Relaxed structures from a DFT study of one He atom in amorphous Al2SiO5

They can include metastable forms, forms that only their symmetry keeps from distorting, and reference structures, such as a clean host or a free molecule. Many lattices were held, and may come from another functional. Learned potentials proposed many of the starting structures, and made any amorphous part.

A cell of the film with one added He (28 Al, 1 He, 70 O and 14 Si atoms), relaxed in r2SCAN+rVV10:
113
Lattice="11.0109 -0.311 -0.2286 -0.3067 11.0118 0.2055 -0.2306 0.2105 10.8225" pbc="T T T"
Si 9.352 2.64 0.063
O 7.976 6.278 0.117
O 1.329 3.643 0.29
O 9.741 4.307 0.287
O 7.813 2.207 0.409
O 1.585 0.848 0.609
Al 2.684 6.535 0.566
Al 0.053 7.91 0.747
O 0.951 9.41 0.718
O 10.366 1.861 0.969
O 5.515 0.998 1.136
Al 4.119 9.52 1.189
Al 0.377 4.807 1.294
O 1.004 6.444 1.273
O 3.641 7.834 1.287
O 3.372 5.218 1.536
Si 7.143 1.327 1.6
Al 1.105 2.277 1.629
O 6.2 6.689 1.733
O 9.765 7.589 1.707
O 7.4 10.797 1.774
Al 8.066 6.797 1.901
Si 1.3 10.524 1.911
O 3.016 2.533 2.092
O 3.029 10.621 2.083
Al 4.136 1.185 2.281
O 5.425 9.128 2.345
Si 3.697 4.004 2.521
Al 4.838 7.381 2.563
O 5.239 3.664 2.736
O 0.737 3.867 2.709
Si 6.911 9.676 2.835
O 1.069 0.821 2.862
O 7.878 8.377 2.926
O 7.254 1.995 3.023
O 8.33 5.546 3.089
O 0.926 9.376 3.137
Al 9.711 8.646 3.161
O 9.584 10.309 3.587
Si 10.863 0.481 3.812
O 4.91 1.115 3.824
O 10.241 1.936 3.911
Al 6.099 2.849 4.045
O 3.077 4.325 4.02
O 4.138 7.027 4.064
O 6.618 10.27 4.276
Al 0.22 3.63 4.38
Si 8.552 4.936 4.526
O 10.375 7.806 4.555
Al 1.111 8.43 4.555
O 10.208 4.675 4.686
Al 2.971 5.962 4.702
Si 5.628 -0.056 4.759
O 1.4 6.703 4.765
O 7.434 3.866 5.006
O 4.246 9.822 5.277
He 8.768 0.286 5.488
O 0.579 0.582 5.519
O 5.081 3.284 5.508
Al 10.694 6.309 5.503
O 1.406 3.329 5.673
Al 3.288 3.497 5.774
O 8.707 6.087 5.753
O 6.241 0.837 5.91
O 1.681 9.207 6.054
O 3.387 5.307 6.292
Al 3.396 9.076 6.548
O 6.319 5.751 6.587
Al 6.296 3.842 6.668
O 3.078 2.004 6.833
O 10.149 2.191 6.819
Al 0.903 2.069 6.9
Al 0.461 10.263 6.882
Si 7.774 6.367 7.087
Al 4.639 6.06 7.263
O 0.205 7.136 7.263
O 7.387 2.639 7.448
O 7.597 7.89 7.39
O 4.198 7.792 7.514
O 9.982 9.677 7.462
Al 6.622 0.713 7.568
O 1.567 0.397 7.8
Si 8.934 2.169 7.832
Si 3.412 0.832 7.929
O 3.425 10.199 7.921
O 8.439 0.559 8.026
O 5.08 4.371 8.02
O 6.058 10.012 8.209
O 8.284 5.495 8.344
O 5.102 1.23 8.378
O 1.071 2.607 8.747
Si 9.298 10.377 8.744
Al 7.122 8.754 8.782
Al 0.59 6.851 8.895
Al 4.626 9.263 8.973
O 0.253 5.138 9.057
O 2.816 4.452 9.196
O 9.246 2.792 9.282
O 10.587 0.23 9.397
O 3.029 1.08 9.533
Si 1.292 4.021 9.486
Si 4.397 4.264 9.515
Al 1.225 0.998 9.639
O 8.448 9.368 9.648
O 10.269 7.067 9.818
O 2.05 7.243 9.777
O 5.792 8.084 9.758
Al 9.011 5.819 9.894
Al 4.709 1.246 10.157
O 4.829 5.663 10.168
O 4.766 2.991 10.352
O 4.382 10.295 10.461
Al 5.998 6.698 10.807

A cell of the film with one added He (28 Al, 1 He, 70 O and 14 Si atoms), relaxed in r2SCAN+rVV10:
113
Lattice="11.0109 -0.311 -0.2286 -0.3067 11.0118 0.2055 -0.2306 0.2105 10.8225" pbc="T T T"
Si 9.343 2.644 0.053
O 7.979 6.29 0.119
O 1.326 3.633 0.289
O 9.736 4.31 0.277
O 7.805 2.208 0.398
O 1.567 0.838 0.605
Al 2.689 6.531 0.567
O 0.985 9.391 0.72
Al 0.064 7.904 0.755
O 10.355 1.871 0.965
He 9.666 10.285 1.006
O 5.506 1.005 1.136
Al 4.112 9.521 1.195
Al 0.374 4.8 1.29
O 1.008 6.434 1.273
O 3.644 7.831 1.293
O 3.37 5.209 1.532
Si 7.133 1.338 1.597
Al 1.092 2.27 1.629
O 6.203 6.697 1.736
O 9.774 7.589 1.715
O 7.382 10.807 1.779
Al 8.071 6.804 1.903
Si 1.296 10.518 1.91
O 3.004 2.525 2.098
O 3.022 10.623 2.095
Al 4.135 1.187 2.288
O 5.419 9.136 2.358
Si 3.689 3.997 2.52
Al 4.843 7.386 2.569
O 5.23 3.652 2.735
O 0.73 3.862 2.708
Si 6.909 9.682 2.84
O 1.04 0.813 2.857
O 7.881 8.387 2.916
O 7.256 2.009 3.017
O 8.326 5.551 3.092
O 0.898 9.377 3.139
Al 9.714 8.65 3.175
O 9.566 10.3 3.662
Si 10.85 0.484 3.83
O 4.919 1.112 3.825
O 10.23 1.939 3.919
Al 6.098 2.848 4.047
O 3.075 4.326 4.019
O 4.141 7.03 4.068
O 6.637 10.272 4.287
Al 0.216 3.631 4.38
Si 8.551 4.937 4.526
O 10.375 7.795 4.56
Al 1.107 8.423 4.552
O 10.206 4.675 4.685
Al 2.972 5.961 4.7
Si 5.645 -0.052 4.762
O 1.401 6.699 4.761
O 7.432 3.868 5.006
O 4.264 9.829 5.288
O 0.6 0.603 5.523
O 5.078 3.286 5.51
Al 10.695 6.303 5.507
O 1.406 3.338 5.671
Al 3.285 3.5 5.774
O 8.709 6.084 5.757
O 6.266 0.853 5.902
O 1.689 9.21 6.042
O 3.386 5.309 6.291
Al 3.402 9.078 6.547
O 6.317 5.751 6.582
Al 6.294 3.846 6.667
O 3.075 2.007 6.833
O 10.151 2.198 6.807
Al 0.908 2.074 6.895
Al 0.474 10.269 6.87
Si 7.769 6.371 7.083
Al 4.638 6.063 7.26
O 0.217 7.131 7.263
O 7.583 7.896 7.372
O 9.983 9.673 7.423
O 7.386 2.647 7.452
O 4.198 7.793 7.514
Al 6.621 0.719 7.563
O 1.574 0.394 7.8
Si 8.935 2.17 7.818
Si 3.408 0.833 7.929
O 3.422 10.199 7.923
O 8.444 0.556 7.985
O 5.079 4.379 8.022
O 6.05 10.02 8.207
O 8.28 5.51 8.347
O 5.099 1.232 8.374
O 1.072 2.609 8.742
Si 9.3 10.373 8.702
Al 7.115 8.757 8.768
Al 0.597 6.851 8.898
Al 4.622 9.268 8.979
O 0.254 5.139 9.063
O 2.817 4.454 9.202
O 9.247 2.781 9.274
O 10.589 0.226 9.356
O 3.027 1.085 9.535
Si 1.292 4.019 9.486
Si 4.398 4.271 9.518
Al 1.224 0.998 9.633
O 8.452 9.37 9.614
O 10.276 7.072 9.821
O 2.057 7.241 9.778
O 5.793 8.089 9.756
Al 9.011 5.832 9.895
Al 4.706 1.251 10.157
O 4.831 5.667 10.176
O 4.771 2.995 10.349
O 4.377 10.298 10.468
Al 6 6.706 10.809

A cell of the film with one added He (28 Al, 1 He, 70 O and 14 Si atoms), relaxed in r2SCAN+rVV10:
113
Lattice="11.0109 -0.311 -0.2286 -0.3067 11.0118 0.2055 -0.2306 0.2105 10.8225" pbc="T T T"
Si 9.357 2.671 0.067
O 7.974 6.301 0.113
O 1.337 3.675 0.291
O 9.746 4.338 0.29
O 7.819 2.241 0.415
O 1.593 0.878 0.613
Al 2.694 6.556 0.561
Al 0.059 7.937 0.746
O 0.954 9.44 0.72
O 10.373 1.892 0.97
O 5.518 1.033 1.137
Al 4.121 9.547 1.186
Al 0.383 4.837 1.297
O 1.012 6.472 1.27
O 3.645 7.86 1.282
O 7.706 -0.185 1.564
Si 7.146 1.358 1.603
Al 1.111 2.306 1.631
O 3.374 5.249 1.552
O 6.203 6.716 1.734
O 9.771 7.609 1.706
Al 8.069 6.821 1.899
Si 1.306 10.553 1.913
O 3.022 2.562 2.095
O 3.035 10.65 2.084
Al 4.141 1.213 2.284
O 5.427 9.153 2.339
Si 3.702 4.031 2.531
Al 4.838 7.406 2.561
O 5.244 3.693 2.748
O 0.74 3.895 2.712
Si 6.912 9.702 2.826
O 1.075 0.85 2.866
O 7.882 8.405 2.918
O 7.257 2.022 3.028
O 8.332 5.571 3.088
O 0.936 9.404 3.138
Al 9.713 8.671 3.157
O 9.589 10.336 3.573
Si 10.864 0.507 3.812
O 4.914 1.147 3.829
O 10.241 1.961 3.916
O 3.079 4.35 4.028
Al 6.102 2.871 4.056
O 4.137 7.058 4.063
O 6.62 10.295 4.268
Al 0.221 3.657 4.382
Si 8.555 4.964 4.526
O 10.377 7.837 4.554
Al 1.114 8.459 4.556
O 10.21 4.702 4.687
Al 2.972 5.99 4.703
Si 5.639 -0.024 4.759
O 1.401 6.731 4.767
O 7.438 3.896 5.013
O 4.254 9.859 5.285
O 0.573 0.604 5.522
O 5.085 3.314 5.521
Al 10.695 6.338 5.501
He 8.788 0.097 5.552
O 1.405 3.356 5.677
O 8.711 6.12 5.75
Al 3.289 3.526 5.778
O 6.267 0.87 5.903
O 1.683 9.236 6.057
O 3.39 5.338 6.294
Al 3.398 9.11 6.549
O 6.324 5.791 6.578
Al 6.303 3.882 6.673
O 3.079 2.032 6.833
O 10.146 2.215 6.821
Al 0.9 2.096 6.903
Al 0.462 10.288 6.889
Si 7.779 6.402 7.083
Al 4.644 6.098 7.255
O 0.204 7.165 7.262
O 7.608 7.925 7.391
O 7.387 2.672 7.455
O 4.201 7.826 7.513
O 9.989 9.703 7.48
Al 6.625 0.745 7.567
O 1.568 0.426 7.803
Si 8.934 2.2 7.838
Si 3.413 0.862 7.931
O 3.424 10.229 7.924
O 8.44 0.591 8.037
O 5.095 4.428 8.033
O 6.06 10.043 8.206
O 8.286 5.526 8.34
O 5.103 1.26 8.375
O 1.068 2.635 8.749
Al 7.125 8.785 8.783
Si 9.3 10.408 8.756
Al 0.591 6.879 8.894
Al 4.629 9.293 8.972
O 0.253 5.165 9.056
O 2.817 4.474 9.188
O 9.25 2.827 9.285
O 10.589 0.262 9.407
O 3.032 1.113 9.535
Si 1.292 4.049 9.485
Si 4.396 4.302 9.52
Al 1.228 1.028 9.643
O 8.444 9.401 9.658
O 10.27 7.095 9.817
O 2.052 7.267 9.774
O 5.793 8.108 9.752
Al 9.013 5.846 9.892
Al 4.713 1.279 10.156
O 4.803 5.699 10.197
O 4.776 3.026 10.346
O 4.387 10.326 10.461
Al 5.996 6.726 10.808

A cell of the film with one added He (28 Al, 1 He, 70 O and 14 Si atoms), relaxed in r2SCAN+rVV10:
113
Lattice="11.0109 -0.311 -0.2286 -0.3067 11.0118 0.2055 -0.2306 0.2105 10.8225" pbc="T T T"
Si 9.345 2.633 0.026
O 7.971 6.286 0.123
O 1.343 3.611 0.287
O 9.734 4.3 0.251
O 7.806 2.195 0.369
O 1.572 0.836 0.593
Al 2.684 6.535 0.564
Al 0.05 7.904 0.746
O 0.954 9.398 0.714
O 10.354 1.858 0.94
O 5.507 0.985 1.122
Al 4.109 9.518 1.192
Al 0.375 4.79 1.262
O 0.998 6.43 1.253
O 3.632 7.832 1.304
O 3.353 5.208 1.533
Si 7.138 1.327 1.572
Al 1.091 2.263 1.615
O 6.19 6.701 1.731
O 9.766 7.583 1.709
O 7.397 10.797 1.755
Al 8.058 6.805 1.898
Si 1.289 10.52 1.9
O 3.007 2.518 2.092
O 3.016 10.619 2.086
Al 4.136 1.179 2.276
O 5.419 9.138 2.351
Si 3.682 3.993 2.514
Al 4.836 7.389 2.574
O 5.225 3.658 2.73
O 0.723 3.855 2.687
O 1.041 0.812 2.843
Si 6.915 9.681 2.825
O 7.876 8.38 2.915
O 7.25 2.006 2.989
O 8.299 5.546 3.077
O 0.902 9.375 3.13
Al 9.711 8.647 3.16
O 9.557 10.305 3.604
Si 10.846 0.475 3.807
O 4.921 1.109 3.814
O 10.228 1.93 3.908
Al 6.095 2.84 4.032
O 3.062 4.314 4.013
O 4.133 7.024 4.072
O 6.641 10.277 4.269
Al 0.209 3.628 4.358
Si 8.541 4.936 4.508
Al 1.108 8.422 4.541
O 10.199 4.682 4.642
O 10.372 7.807 4.556
Si 5.646 -0.058 4.75
Al 2.961 5.951 4.695
O 1.392 6.694 4.747
O 7.434 3.855 4.996
O 4.264 9.822 5.276
O 0.595 0.565 5.494
O 5.074 3.273 5.503
Al 10.69 6.306 5.488
O 1.384 3.326 5.665
O 8.7 6.084 5.74
Al 3.274 3.485 5.761
O 6.267 0.839 5.894
O 1.684 9.194 6.037
O 3.374 5.29 6.284
O 6.307 5.741 6.549
Al 3.399 9.067 6.532
Al 6.298 3.83 6.656
O 3.056 1.985 6.811
O 10.138 2.055 6.798
Al 0.903 2.038 6.876
Al 0.457 10.247 6.861
He 9.948 4.407 7.059
Si 7.747 6.386 7.056
Al 4.634 6.049 7.238
O 0.214 7.1 7.257
O 7.547 7.915 7.319
O 7.39 2.622 7.438
O 9.976 9.65 7.433
O 4.186 7.776 7.496
Al 6.601 0.693 7.558
O 1.553 0.382 7.788
Si 8.927 2.109 7.812
Si 3.393 0.816 7.916
O 3.401 10.181 7.913
O 8.411 0.514 8.019
O 5.095 4.38 8.018
O 6.018 9.999 8.2
O 5.08 1.218 8.356
O 8.236 5.558 8.351
O 1.053 2.605 8.73
Al 7.09 8.738 8.745
Si 9.287 10.337 8.719
Al 0.608 6.862 8.899
Al 4.594 9.24 8.971
O 0.289 5.158 9.122
O 9.256 2.773 9.243
O 2.829 4.429 9.184
O 10.572 0.19 9.378
O 3.011 1.076 9.518
Si 1.308 4.005 9.487
Si 4.41 4.254 9.511
Al 1.204 0.989 9.622
O 8.431 9.321 9.61
O 5.773 8.061 9.736
O 10.27 7.08 9.807
O 2.071 7.269 9.774
Al 9 5.845 9.889
Al 4.693 1.23 10.142
O 4.826 5.639 10.198
O 4.779 2.972 10.333
O 4.36 10.281 10.456
Al 5.992 6.694 10.807
